Relaxed structures from a DFT study of the perfect 60° dislocation in CdTe (F-43m)

They can include metastable forms and reference structures, such as a clean host or a free molecule. Learned potentials proposed many of the starting structures, and made any amorphous part.

A clean dipole's atoms and cell (144 Cd and 144 Te atoms), relaxed in r2SCAN:
288
Lattice="21.4011 -22.7657 -0.9809 26.7078 22.7657 0.8411 0 0 9.274" pbc="T T T"
Te 28.761 -0.56 -0.085
Te 20.828 -0.491 -0.077
Te 26.533 -4.307 0.22
Cd 29.214 -3.375 0.236
Cd 21.153 -3.315 0.218
Te 23.755 -19.538 0.279
Cd 18.589 -18.453 0.348
Te 18.5 -4.26 0.313
Te 34.927 -4.088 0.322
Cd 15.329 0.437 0.251
Te 26.645 -15.718 0.382
Cd 29.342 -14.767 0.438
Cd 21.342 -14.697 0.391
Te 21.364 -11.855 0.441
Te 29.418 -11.89 0.435
Cd 24.051 -10.932 0.41
Te 23.993 -8.082 0.368
Te 32.147 -8.043 0.424
Cd 26.672 -7.153 0.357
Cd 18.654 -7.089 0.418
Te 18.647 -15.632 0.457
Cd 16.062 -10.861 0.501
Cd 32.104 -10.929 0.527
Te 15.998 -8.044 0.506
Cd 34.818 -6.997 0.491
Te 13.378 -11.74 0.619
Cd 35.017 0.831 0.591
Cd 10.642 -7.145 0.743
Cd 13.161 -3.431 0.717
Te 8.001 -8.113 0.824
Cd 37.73 -3.41 0.788
Te 10.54 -4.35 0.88
Te 43.044 -4.255 0.91
Cd 5.534 -3.251 0.949
Te 6.194 -0.552 0.894
Cd 10.165 0.559 0.993
Cd 41.533 0.651 1.029
Te 46.559 -0.549 1.096
Te 38.887 -0.635 1.219
Cd 5.222 4.172 1.207
Cd 1.223 0.572 1.266
Te 42.56 3.299 1.28
Te 10.603 3.357 1.321
Cd 37.476 4.487 1.373
Cd 40.097 8.231 1.387
Te 12.908 -0.64 1.471
Te 37.451 7.272 1.507
Te 13.361 7.002 1.633
Te 16.045 10.883 1.611
Cd 34.735 11.854 1.585
Te 34.88 3.467 1.679
Cd 13.37 4.117 1.683
Cd 16.031 8.007 1.716
Cd 32.119 8.1 1.656
Te 32.075 10.908 1.683
Cd 18.727 11.837 1.719
Te 18.783 14.708 1.714
Cd 29.479 15.622 1.743
Cd 29.654 4.24 1.795
Te 21.49 7.092 1.803
Te 29.498 7.065 1.759
Cd 24.169 8.021 1.809
Te 24.105 10.86 1.77
Cd 26.781 11.806 1.755
Te 26.807 14.637 1.789
Cd 21.481 15.646 1.8
Te 29.593 18.433 1.832
Te 27.023 3.249 1.932
Te 18.991 3.31 1.882
Cd 21.666 4.256 1.922
Cd 24.38 19.452 1.919
Te 32.972 -0.453 2.104
Cd 27.417 0.435 2.217
Cd 19.599 0.534 2.25
Te 24.766 -0.52 2.259
Te 17 -0.501 2.386
Cd 25.16 -3.343 2.521
Cd 33.344 -3.281 2.546
Cd 22.522 -18.525 2.606
Te 22.485 -4.272 2.559
Te 30.666 -4.267 2.564
Te 19.755 -19.555 2.651
Te 22.629 -15.678 2.707
Cd 25.34 -14.765 2.708
Te 25.385 -11.899 2.723
Cd 28.065 -10.943 2.744
Te 28.055 -8.081 2.677
Te 19.971 -8.033 2.75
Cd 22.648 -7.112 2.68
Cd 30.738 -7.134 2.723
Cd 17.205 -3.321 2.658
Te 14.691 -15.506 2.849
Cd 17.378 -14.605 2.773
Te 17.366 -11.783 2.839
Cd 20.048 -10.87 2.757
Te 36.138 -8.034 2.831
Te 33.427 -11.94 2.857
Cd 14.693 -7.253 2.881
Te 14.644 -4.444 2.886
Cd 12.029 -10.883 2.963
Te 12.007 -8.083 3.027
Cd 38.841 -7.148 3.068
Te 38.984 -4.27 3.183
Cd 9.281 -3.161 3.158
Te 6.704 -4.359 3.256
Cd 41.727 -3.354 3.254
Te 8.959 -0.385 3.29
Cd 45.294 0.529 3.333
Te 42.536 -0.524 3.398
Cd 5.355 0.322 3.389
Te 2.444 -0.589 3.465
Cd 41.349 4.466 3.526
Cd 38.338 0.767 3.55
Te 6.377 3.161 3.588
Cd 9.108 4.114 3.637
Te 9.258 7.015 3.747
Te 38.696 3.499 3.755
Cd 36.107 8.149 3.84
Cd 11.957 7.933 3.932
Te 36.077 10.949 3.898
Cd 14.687 11.844 3.915
Cd 33.509 4.391 3.968
Te 33.462 7.191 3.971
Te 20.083 10.886 4.042
Cd 30.744 11.839 4.006
Cd 33.405 15.621 3.985
Te 14.903 3.242 4.062
Te 17.437 7.101 4.051
Te 25.503 7.062 4.137
Cd 20.122 8.031 4.112
Cd 28.166 8.01 4.085
Te 28.096 10.839 4.072
Cd 22.769 11.817 4.084
Te 30.745 14.647 4.066
Te 22.82 14.667 4.099
Cd 25.514 15.603 4.117
Te 30.951 3.289 4.153
Cd 25.693 4.231 4.243
Cd 17.567 4.251 4.166
Te 25.681 18.439 4.202
Cd 28.368 19.444 4.167
Te 13.091 -0.659 4.304
Cd 31.478 0.516 4.348
Te 23.028 3.282 4.265
Te 28.852 -0.539 4.511
Cd 15.639 0.51 4.644
Cd 23.44 0.468 4.577
Te 20.784 -0.476 4.654
Te 26.559 -4.29 4.844
Te 23.738 -19.563 4.929
Te 34.763 -4.2 4.947
Cd 29.245 -3.359 4.87
Cd 21.154 -3.299 4.877
Cd 18.658 -18.388 4.96
Te 26.632 -15.741 5.029
Cd 21.376 -14.663 5.034
Cd 24.07 -10.914 5.037
Te 24.01 -8.067 4.992
Cd 26.69 -7.138 4.987
Te 18.5 -4.251 5.011
Te 18.682 -15.577 5.078
Cd 29.32 -14.773 5.075
Te 29.397 -11.902 5.071
Te 21.381 -11.828 5.067
Te 32.099 -8.083 5.062
Cd 18.641 -7.086 5.078
Cd 34.768 -7.08 5.13
Cd 13.212 -3.426 5.101
Cd 32.084 -10.96 5.162
Cd 16.053 -10.86 5.187
Te 13.38 -11.779 5.275
Te 15.989 -8.041 5.255
Cd 10.648 -7.112 5.32
Te 8.012 -8.097 5.449
Te 10.583 -4.314 5.389
Cd 37.452 -3.338 5.414
Cd 10.482 0.525 5.409
Cd 5.522 -3.254 5.58
Te 46.503 -0.52 5.628
Cd 1.16 0.565 5.645
Te 6.259 -0.584 5.843
Cd 42.254 0.869 5.758
Te 37.582 -0.516 5.865
Te 42.597 3.587 5.904
Te 10.627 3.323 5.965
Cd 5.202 4.137 5.973
Cd 40.097 8.181 6.031
Cd 37.42 4.453 6.13
Te 37.442 7.244 6.15
Cd 34.739 11.869 6.224
Te 34.826 3.422 6.27
Cd 13.373 4.11 6.299
Te 13.367 6.997 6.266
Cd 32.118 8.111 6.29
Te 16.04 10.883 6.253
Te 32.08 10.918 6.318
Te 21.478 7.077 6.442
Te 29.504 7.063 6.405
Cd 16.033 8.006 6.357
Te 24.095 10.86 6.409
Cd 18.73 11.81 6.362
Cd 26.774 11.803 6.391
Te 26.802 14.634 6.437
Te 18.803 14.676 6.356
Cd 21.501 15.607 6.422
Cd 29.474 15.621 6.399
Te 18.962 3.299 6.526
Cd 29.671 4.237 6.508
Cd 24.153 8.017 6.451
Te 29.582 18.432 6.5
Te 21.706 18.464 6.502
Cd 24.423 19.464 6.51
Te 27.037 3.252 6.574
Cd 21.646 4.233 6.563
Te 32.7 -0.563 6.752
Cd 27.488 0.442 6.808
Te 24.836 -0.524 6.876
Cd 19.353 0.493 6.931
Cd 35.161 0.69 6.948
Te 16.682 -0.455 7.121
Cd 22.486 -18.544 7.243
Te 22.512 -4.281 7.19
Te 30.639 -4.302 7.221
Cd 25.182 -3.35 7.152
Cd 33.332 -3.341 7.241
Te 19.737 -19.53 7.29
Te 22.626 -15.689 7.347
Cd 25.331 -14.755 7.343
Te 28.036 -8.093 7.32
Cd 22.668 -7.121 7.312
Cd 17.12 -3.278 7.293
Cd 17.38 -14.653 7.413
Te 25.373 -11.893 7.362
Cd 28.058 -10.955 7.388
Cd 20.063 -10.883 7.395
Te 19.996 -8.05 7.38
Cd 30.72 -7.161 7.374
Te 14.685 -15.53 7.509
Te 33.44 -11.918 7.494
Te 17.393 -11.833 7.473
Te 36.157 -8.008 7.47
Cd 14.605 -7 7.532
Te 14.457 -4.168 7.549
Cd 12.039 -10.814 7.584
Te 11.975 -8.008 7.657
Cd 38.863 -7.097 7.672
Te 39.021 -4.217 7.68
Cd 6.757 -7.089 7.782
Cd 41.775 -3.346 7.816
Cd 9.43 -3.237 7.782
Te 6.808 -4.298 7.887
Te 10.772 -0.756 7.868
Cd 4.609 -0.161 7.974
Cd 45.484 0.502 8.03
Te 1.882 -0.618 8.083
Te 42.683 -0.566 8.052
Te 6.475 3.073 8.233
Cd 9.08 4.179 8.258
Cd 41.36 4.442 8.302
Te 38.722 3.375 8.375
Te 9.286 7.057 8.374
Cd 37.52 0.81 8.546
Cd 36.112 8.177 8.472
Te 36.094 10.977 8.532
Cd 33.592 4.42 8.628
Te 33.466 7.214 8.602
Cd 11.985 7.958 8.565
Cd 14.698 11.871 8.557
Cd 30.763 11.863 8.644
Te 14.824 3.161 8.713
Te 17.408 7.044 8.691
Cd 28.171 8.035 8.717
Te 20.065 10.852 8.688
Te 28.111 10.862 8.706
Cd 22.748 11.791 8.728
Te 30.798 14.675 8.701
Te 31.027 3.242 8.804
Cd 17.503 4.178 8.813
Te 25.514 7.067 8.768
Cd 20.09 7.993 8.752
Te 22.779 14.642 8.757
Cd 25.468 15.564 8.755
Cd 28.252 19.327 8.814
Te 23.03 3.282 8.897
Cd 25.687 4.233 8.875
Te 25.57 18.401 8.852
Cd 31.383 0.411 9.11
Cd 23.478 0.469 9.159

A clean dipole's atoms and cell (144 Cd and 144 Te atoms), relaxed in r2SCAN:
288
Lattice="21.6789 -22.7747 -0.9107 26.3323 22.7747 0.4763 0 0 9.274" pbc="T T T"
Cd 29.281 -3.36 0.049
Te 26.604 -4.295 0.055
Te 34.978 -4.088 0.143
Cd 21.194 -3.287 0.082
Cd 26.765 -7.138 0.234
Te 18.574 -4.281 0.25
Te 29.508 -11.873 0.342
Te 24.093 -8.066 0.284
Te 32.229 -8.039 0.265
Cd 34.902 -7.008 0.313
Te 23.787 -19.511 0.381
Cd 26.554 -18.523 0.365
Te 26.718 -15.666 0.387
Cd 21.43 -14.691 0.445
Cd 29.425 -14.742 0.38
Te 21.475 -11.855 0.446
Cd 24.148 -10.909 0.367
Cd 32.202 -10.931 0.372
Cd 18.762 -7.094 0.388
Cd 18.621 -18.489 0.457
Te 18.755 -15.659 0.528
Cd 35.075 0.831 0.515
Cd 16.198 -10.847 0.584
Te 16.11 -8.038 0.613
Cd 37.759 -3.365 0.612
Te 13.54 -11.8 0.716
Cd 13.365 -3.308 0.722
Te 13.238 -0.501 0.658
Cd 10.816 -7.177 0.804
Te 46.441 -0.518 0.818
Te 8.142 -8.057 0.915
Te 10.785 -4.379 0.925
Cd 41.365 0.531 0.881
Cd 10.703 0.636 0.924
Te 38.568 -0.512 0.994
Te 42.256 3.257 1.02
Cd 5.645 -3.183 1.053
Cd 37.25 4.609 1.06
Cd 39.917 8.177 1.117
Cd 1.164 0.52 1.165
Te 37.218 7.371 1.216
Te 10.445 3.405 1.283
Te 34.687 3.512 1.33
Cd 34.498 11.92 1.315
Te 6.37 -0.529 1.39
Cd 13.247 4.21 1.351
Te 13.17 7.074 1.355
Cd 31.893 8.157 1.362
Te 15.85 10.891 1.365
Te 31.844 10.961 1.4
Cd 29.479 4.262 1.473
Te 21.286 7.078 1.534
Te 29.293 7.085 1.464
Cd 15.863 8.008 1.466
Cd 23.958 8.012 1.528
Te 23.89 10.854 1.495
Cd 18.539 11.82 1.458
Cd 26.554 11.823 1.476
Te 18.598 14.69 1.451
Te 26.583 14.655 1.523
Cd 21.301 15.608 1.524
Cd 29.239 15.666 1.483
Te 26.868 3.248 1.635
Te 18.816 3.287 1.583
Cd 21.486 4.237 1.642
Te 21.495 18.459 1.61
Te 29.362 18.481 1.587
Cd 24.205 19.451 1.608
Te 32.943 -0.47 1.827
Cd 27.348 0.444 1.944
Te 16.912 -0.524 2.01
Te 24.713 -0.528 1.985
Cd 19.498 0.518 2.035
Cd 25.211 -3.331 2.349
Te 22.554 -4.273 2.41
Te 30.743 -4.242 2.392
Cd 33.432 -3.287 2.393
Te 28.15 -8.061 2.558
Cd 22.744 -7.102 2.595
Cd 30.829 -7.113 2.567
Cd 17.285 -3.275 2.579
Cd 22.538 -18.52 2.708
Cd 25.409 -14.715 2.713
Te 25.479 -11.861 2.686
Te 33.519 -11.936 2.704
Cd 28.163 -10.922 2.657
Te 20.087 -8.051 2.713
Te 36.232 -8.014 2.657
Te 19.818 -19.538 2.769
Te 22.72 -15.674 2.755
Cd 20.17 -10.875 2.766
Cd 17.515 -14.627 2.851
Te 17.502 -11.812 2.899
Cd 38.945 -7.142 2.865
Te 39.125 -4.26 2.936
Te 14.849 -15.574 2.955
Cd 12.196 -10.886 3.038
Cd 14.796 -7.112 2.957
Te 14.69 -4.303 2.998
Cd 41.878 -3.332 3.015
Te 12.148 -8.086 3.114
Cd 14.436 0.336 3.131
Cd 6.867 -7.087 3.248
Te 42.486 -0.526 3.233
Cd 45.255 0.491 3.167
Cd 9.579 -3.46 3.298
Cd 38.194 0.935 3.331
Cd 41.164 4.402 3.344
Te 6.907 -4.287 3.351
Cd 4.89 0.451 3.479
Te 38.421 3.655 3.46
Te 10.322 -0.655 3.601
Te 2.205 -0.493 3.56
Te 6.133 3.218 3.58
Cd 8.89 4.155 3.604
Cd 33.291 4.444 3.605
Te 9.069 7.039 3.608
Cd 35.882 8.216 3.556
Te 35.843 11.011 3.619
Te 14.588 3.18 3.677
Te 33.246 7.235 3.666
Cd 11.79 7.934 3.697
Cd 14.501 11.862 3.673
Cd 30.517 11.899 3.724
Te 30.773 3.294 3.835
Te 17.2 6.988 3.791
Cd 19.874 7.966 3.846
Cd 27.962 8.036 3.791
Te 19.861 10.834 3.782
Te 27.884 10.867 3.788
Cd 22.541 11.781 3.816
Te 22.602 14.633 3.84
Te 30.539 14.71 3.794
Cd 25.275 15.617 3.844
Cd 17.324 4.088 3.872
Cd 25.534 4.237 3.947
Te 25.313 7.067 3.851
Te 25.444 18.453 3.935
Cd 28.118 19.469 3.914
Cd 31.403 0.542 4.04
Te 22.882 3.274 3.979
Te 28.796 -0.538 4.247
Cd 23.41 0.47 4.309
Te 20.78 -0.499 4.386
Te 26.609 -4.28 4.683
Cd 21.206 -3.31 4.719
Cd 29.286 -3.345 4.684
Te 34.968 -4.076 4.78
Te 24.094 -8.056 4.918
Te 32.228 -8.023 4.898
Cd 26.768 -7.127 4.866
Te 18.581 -4.274 4.919
Te 23.793 -19.502 5.031
Te 26.721 -15.681 5.028
Cd 29.425 -14.751 5.015
Te 29.51 -11.878 4.977
Cd 24.147 -10.899 5.001
Cd 32.194 -10.908 4.998
Cd 18.764 -7.082 5.034
Cd 34.902 -6.99 4.952
Cd 18.608 -18.493 5.082
Cd 21.43 -14.695 5.072
Te 21.477 -11.857 5.079
Te 12.675 -0.579 5.144
Te 18.754 -15.663 5.161
Cd 16.195 -10.854 5.231
Cd 37.741 -3.291 5.219
Te 13.532 -11.797 5.348
Te 16.116 -8.043 5.272
Cd 13.337 -3.356 5.301
Cd 10.806 -7.24 5.455
Te 46.459 -0.528 5.489
Te 8.126 -8.081 5.559
Te 10.764 -4.445 5.624
Cd 41.261 0.5 5.571
Te 42.247 3.22 5.642
Cd 5.769 -3.213 5.707
Te 38.423 -0.458 5.7
Te 6.253 -0.423 5.757
Cd 39.901 8.18 5.753
Cd 9.071 0.566 5.851
Te 10.278 3.203 5.911
Te 34.641 3.521 5.914
Cd 4.894 4.228 5.908
Cd 37.238 4.563 5.884
Te 37.212 7.339 5.873
Cd 34.488 11.9 5.939
Cd 1.174 0.535 5.956
Cd 13.159 3.946 6.035
Te 13.132 6.891 6.009
Cd 31.894 8.138 5.991
Te 15.829 10.839 5.997
Te 31.837 10.943 6.03
Te 29.295 7.072 6.11
Cd 15.799 7.941 6.084
Te 23.894 10.849 6.132
Cd 18.515 11.789 6.095
Cd 26.556 11.831 6.106
Te 18.592 14.664 6.094
Cd 29.25 15.701 6.113
Te 18.787 3.237 6.231
Cd 29.496 4.249 6.197
Te 21.28 7.049 6.163
Cd 23.947 8.004 6.166
Te 26.597 14.666 6.152
Cd 21.291 15.599 6.158
Te 21.485 18.451 6.244
Te 29.422 18.517 6.21
Te 26.88 3.245 6.282
Cd 21.456 4.197 6.268
Cd 24.191 19.444 6.266
Te 16.615 -0.615 6.391
Te 32.624 -0.581 6.441
Te 24.785 -0.527 6.636
Cd 19.215 0.399 6.599
Cd 27.428 0.446 6.55
Te 30.718 -4.281 7.031
Cd 25.222 -3.339 6.99
Cd 33.414 -3.336 7.045
Cd 34.845 0.943 6.959
Te 22.563 -4.27 7.059
Te 28.135 -8.073 7.193
Cd 22.75 -7.099 7.238
Cd 30.816 -7.145 7.21
Cd 17.245 -3.219 7.235
Cd 22.532 -18.497 7.345
Cd 25.407 -14.712 7.341
Te 25.474 -11.861 7.32
Te 33.518 -11.916 7.323
Cd 28.16 -10.932 7.29
Te 20.095 -8.059 7.348
Te 36.233 -8.016 7.287
Te 19.809 -19.527 7.401
Te 22.715 -15.659 7.393
Cd 20.171 -10.884 7.401
Cd 17.507 -14.644 7.487
Te 17.504 -11.828 7.537
Cd 38.941 -7.128 7.492
Te 39.105 -4.245 7.548
Te 14.838 -15.589 7.584
Cd 14.776 -7.068 7.586
Te 14.641 -4.265 7.63
Cd 12.203 -10.9 7.682
Cd 41.862 -3.369 7.656
Te 12.155 -8.101 7.764
Te 42.502 -0.561 7.839
Cd 45.222 0.51 7.784
Cd 6.822 -7.113 7.88
Cd 9.531 -3.332 7.913
Te 6.871 -4.327 8.027
Cd 41.187 4.388 7.961
Cd 37.411 0.842 8.08
Te 38.499 3.452 8.11
Te 2.492 -0.499 8.194
Te 6.173 3.252 8.239
Cd 8.929 4.169 8.228
Cd 35.868 8.251 8.185
Te 9.161 -0.621 8.315
Cd 5.356 0.423 8.278
Cd 33.379 4.471 8.28
Te 9.073 7.054 8.25
Te 33.239 7.258 8.31
Cd 11.786 7.965 8.284
Te 35.84 11.038 8.257
Cd 14.508 11.858 8.3
Te 14.694 3.168 8.387
Te 17.229 7.071 8.422
Cd 27.949 8.038 8.423
Te 19.878 10.86 8.418
Te 27.871 10.865 8.424
Cd 22.559 11.806 8.448
Cd 30.51 11.873 8.356
Te 30.505 14.683 8.425
Te 30.859 3.239 8.491
Cd 17.351 4.21 8.494
Te 25.305 7.054 8.486
Cd 19.916 7.999 8.473
Te 22.617 14.655 8.476
Cd 25.298 15.629 8.477
Cd 28.161 19.51 8.533
Te 22.859 3.266 8.612
Cd 25.509 4.219 8.578
Te 25.487 18.465 8.566
Cd 15.648 0.364 8.776
Cd 31.336 0.419 8.813
Te 28.726 -0.561 8.936
Te 20.709 -0.498 8.941
Cd 23.355 0.455 8.89

A clean dipole's atoms and cell (144 Cd and 144 Te atoms), relaxed in r2SCAN:
288
Lattice="21.6462 -22.7713 -0.9274 26.369 22.7713 0.5025 0 0 9.274" pbc="T T T"
Te 26.603 -4.294 0.057
Te 34.977 -4.088 0.15
Cd 29.281 -3.36 0.054
Cd 21.192 -3.287 0.083
Cd 26.759 -7.137 0.233
Te 18.571 -4.28 0.248
Te 29.497 -11.871 0.339
Te 24.086 -8.065 0.281
Te 32.222 -8.037 0.267
Cd 34.896 -7.007 0.317
Te 23.766 -19.51 0.37
Cd 18.601 -18.486 0.446
Cd 26.534 -18.521 0.355
Te 26.702 -15.665 0.38
Cd 21.415 -14.689 0.437
Cd 29.409 -14.74 0.374
Te 21.463 -11.853 0.44
Cd 24.136 -10.907 0.362
Cd 32.191 -10.929 0.371
Cd 18.755 -7.093 0.385
Te 18.739 -15.657 0.519
Cd 35.087 0.828 0.529
Cd 16.186 -10.846 0.578
Te 16.102 -8.037 0.609
Cd 37.758 -3.365 0.621
Te 13.528 -11.798 0.711
Cd 13.361 -3.307 0.72
Te 13.241 -0.499 0.659
Cd 10.807 -7.174 0.8
Te 46.446 -0.518 0.831
Te 8.133 -8.056 0.912
Te 10.78 -4.376 0.924
Cd 41.372 0.532 0.893
Cd 10.707 0.638 0.924
Te 38.573 -0.513 1.007
Te 42.273 3.255 1.035
Cd 5.638 -3.184 1.054
Cd 37.267 4.607 1.076
Cd 39.937 8.176 1.135
Cd 1.166 0.52 1.168
Te 37.238 7.369 1.234
Te 10.456 3.406 1.29
Te 34.704 3.509 1.348
Cd 34.522 11.918 1.336
Te 6.367 -0.531 1.394
Cd 13.259 4.209 1.361
Te 13.186 7.073 1.367
Cd 31.912 8.155 1.381
Te 15.872 10.89 1.382
Te 31.867 10.959 1.421
Cd 29.493 4.261 1.49
Te 29.312 7.084 1.482
Cd 15.88 8.007 1.48
Cd 23.976 8.011 1.546
Te 23.912 10.852 1.516
Cd 18.56 11.819 1.477
Cd 26.576 11.821 1.497
Te 18.624 14.688 1.473
Te 26.609 14.653 1.547
Cd 21.327 15.606 1.547
Cd 29.266 15.663 1.507
Te 18.828 3.288 1.594
Te 21.303 7.077 1.551
Te 21.525 18.456 1.636
Te 29.392 18.477 1.614
Cd 24.236 19.448 1.634
Te 26.881 3.249 1.65
Cd 21.499 4.237 1.656
Te 32.95 -0.469 1.839
Te 16.915 -0.522 2.013
Te 24.718 -0.527 1.993
Cd 27.354 0.444 1.955
Cd 19.503 0.517 2.041
Te 22.552 -4.272 2.411
Te 30.742 -4.241 2.396
Cd 25.21 -3.33 2.351
Cd 33.431 -3.287 2.4
Te 28.143 -8.059 2.558
Cd 22.738 -7.101 2.593
Cd 30.823 -7.112 2.569
Cd 17.282 -3.274 2.578
Cd 22.518 -18.518 2.697
Te 22.704 -15.672 2.746
Cd 25.393 -14.713 2.705
Te 25.468 -11.86 2.681
Te 33.508 -11.934 2.702
Cd 28.152 -10.92 2.654
Te 20.08 -8.049 2.709
Te 36.226 -8.012 2.66
Te 19.797 -19.536 2.757
Cd 17.499 -14.625 2.842
Cd 20.158 -10.873 2.761
Te 14.832 -15.572 2.947
Te 17.49 -11.81 2.894
Cd 38.939 -7.141 2.871
Te 39.123 -4.26 2.945
Cd 12.183 -10.884 3.032
Cd 14.788 -7.112 2.953
Te 14.687 -4.303 2.995
Cd 41.877 -3.331 3.025
Te 12.139 -8.084 3.111
Cd 14.438 0.335 3.134
Cd 6.857 -7.086 3.245
Te 42.491 -0.525 3.245
Cd 45.261 0.492 3.179
Cd 9.574 -3.458 3.298
Cd 38.202 0.937 3.343
Te 6.902 -4.286 3.351
Cd 41.182 4.401 3.359
Cd 4.888 0.45 3.484
Te 38.439 3.655 3.475
Te 10.32 -0.652 3.6
Te 2.203 -0.493 3.563
Te 6.146 3.215 3.586
Cd 8.902 4.155 3.611
Cd 33.307 4.442 3.622
Te 9.086 7.038 3.619
Cd 35.902 8.214 3.574
Te 35.867 11.009 3.64
Te 14.599 3.178 3.686
Te 33.266 7.233 3.685
Cd 11.807 7.933 3.709
Cd 14.523 11.86 3.69
Cd 30.54 11.897 3.745
Te 17.217 6.987 3.805
Cd 27.98 8.034 3.81
Te 19.882 10.832 3.801
Te 27.907 10.865 3.809
Cd 22.563 11.779 3.836
Te 30.566 14.708 3.817
Te 30.787 3.295 3.851
Cd 17.334 4.087 3.883
Te 25.331 7.067 3.869
Cd 19.891 7.964 3.862
Te 22.628 14.63 3.863
Cd 25.301 15.614 3.868
Cd 28.148 19.466 3.941
Te 22.894 3.274 3.992
Cd 25.547 4.236 3.963
Te 25.474 18.45 3.962
Cd 31.411 0.541 4.052
Te 28.803 -0.537 4.257
Cd 23.415 0.47 4.317
Te 20.785 -0.498 4.392
Te 26.608 -4.279 4.686
Cd 21.205 -3.309 4.72
Cd 29.285 -3.345 4.689
Te 34.967 -4.075 4.787
Te 24.087 -8.055 4.916
Te 32.222 -8.022 4.9
Cd 26.761 -7.126 4.865
Te 18.578 -4.272 4.917
Te 23.773 -19.501 5.02
Te 26.705 -15.68 5.02
Cd 29.408 -14.749 5.008
Te 29.498 -11.876 4.973
Cd 24.136 -10.898 4.996
Cd 32.183 -10.906 4.997
Cd 18.757 -7.081 5.03
Cd 34.896 -6.989 4.956
Cd 18.588 -18.49 5.071
Cd 21.414 -14.693 5.064
Te 21.465 -11.855 5.073
Te 12.673 -0.581 5.143
Te 18.738 -15.661 5.153
Cd 16.183 -10.852 5.225
Cd 37.74 -3.289 5.227
Te 13.519 -11.795 5.342
Te 16.108 -8.042 5.268
Cd 13.333 -3.358 5.299
Cd 10.797 -7.238 5.453
Te 46.464 -0.528 5.501
Te 8.117 -8.079 5.557
Te 10.758 -4.443 5.624
Cd 41.267 0.501 5.583
Cd 5.763 -3.213 5.707
Te 38.428 -0.457 5.711
Te 42.264 3.217 5.658
Te 6.254 -0.424 5.759
Cd 39.922 8.178 5.771
Cd 9.075 0.567 5.853
Te 10.289 3.202 5.918
Te 34.657 3.521 5.931
Cd 4.907 4.227 5.913
Cd 37.255 4.562 5.9
Te 37.232 7.338 5.891
Cd 1.175 0.536 5.96
Cd 13.17 3.946 6.043
Te 13.149 6.89 6.021
Cd 31.913 8.136 6.01
Te 15.851 10.838 6.013
Cd 34.512 11.898 5.96
Te 29.313 7.072 6.129
Cd 15.816 7.94 6.098
Te 31.861 10.941 6.052
Cd 18.537 11.787 6.114
Cd 26.579 11.829 6.127
Te 18.618 14.661 6.116
Cd 29.277 15.698 6.137
Te 18.798 3.238 6.242
Cd 29.511 4.248 6.214
Te 21.297 7.049 6.179
Cd 23.965 8.003 6.183
Te 23.916 10.848 6.152
Te 26.624 14.664 6.176
Cd 21.318 15.596 6.181
Te 29.453 18.514 6.237
Te 26.893 3.245 6.297
Cd 21.469 4.196 6.282
Te 21.515 18.449 6.27
Cd 24.222 19.441 6.293
Te 16.618 -0.611 6.393
Te 32.632 -0.58 6.454
Te 24.791 -0.525 6.644
Cd 19.219 0.399 6.605
Cd 27.435 0.446 6.561
Te 30.717 -4.28 7.035
Cd 25.221 -3.339 6.993
Cd 34.855 0.941 6.973
Te 22.561 -4.268 7.06
Cd 33.414 -3.336 7.052
Te 28.128 -8.071 7.192
Cd 22.743 -7.098 7.235
Cd 30.81 -7.144 7.211
Cd 17.242 -3.217 7.233
Cd 22.513 -18.495 7.334
Cd 25.391 -14.71 7.334
Te 25.463 -11.859 7.315
Te 33.506 -11.914 7.321
Cd 28.149 -10.931 7.287
Te 20.088 -8.058 7.344
Te 36.227 -8.014 7.291
Te 19.788 -19.525 7.39
Te 22.699 -15.657 7.385
Cd 20.16 -10.883 7.395
Cd 17.491 -14.642 7.478
Te 17.492 -11.826 7.531
Cd 38.935 -7.127 7.497
Te 14.821 -15.587 7.576
Cd 14.768 -7.067 7.582
Te 14.638 -4.263 7.628
Te 39.103 -4.244 7.556
Cd 12.191 -10.897 7.677
Cd 41.861 -3.368 7.665
Te 12.146 -8.099 7.76
Cd 45.228 0.511 7.797
Cd 6.813 -7.112 7.878
Cd 9.525 -3.328 7.913
Te 42.507 -0.561 7.851
Te 6.866 -4.325 8.028
Cd 41.204 4.387 7.976
Cd 37.422 0.843 8.092
Te 38.515 3.451 8.126
Te 2.493 -0.5 8.197
Te 6.185 3.251 8.245
Cd 8.941 4.17 8.234
Cd 35.888 8.249 8.203
Te 9.159 -0.617 8.318
Cd 5.36 0.423 8.281
Cd 33.396 4.469 8.298
Te 9.089 7.053 8.26
Te 33.259 7.256 8.33
Cd 11.803 7.964 8.296
Te 35.863 11.037 8.278
Cd 14.53 11.857 8.317
Te 14.705 3.17 8.396
Te 17.245 7.071 8.436
Cd 27.968 8.037 8.442
Te 19.9 10.859 8.436
Te 27.893 10.863 8.445
Cd 30.533 11.871 8.378
Te 30.533 14.681 8.449
Te 30.874 3.24 8.508
Cd 17.363 4.211 8.505
Te 25.323 7.054 8.503
Cd 19.934 7.998 8.489
Cd 22.581 11.804 8.468
Te 22.644 14.653 8.499
Cd 25.324 15.626 8.501
Te 22.871 3.267 8.625
Cd 25.522 4.218 8.593
Te 25.518 18.463 8.593
Cd 28.192 19.507 8.56
Cd 15.654 0.365 8.78
Cd 31.344 0.419 8.826
Te 28.733 -0.56 8.946
Te 20.713 -0.496 8.946
Cd 23.36 0.455 8.899
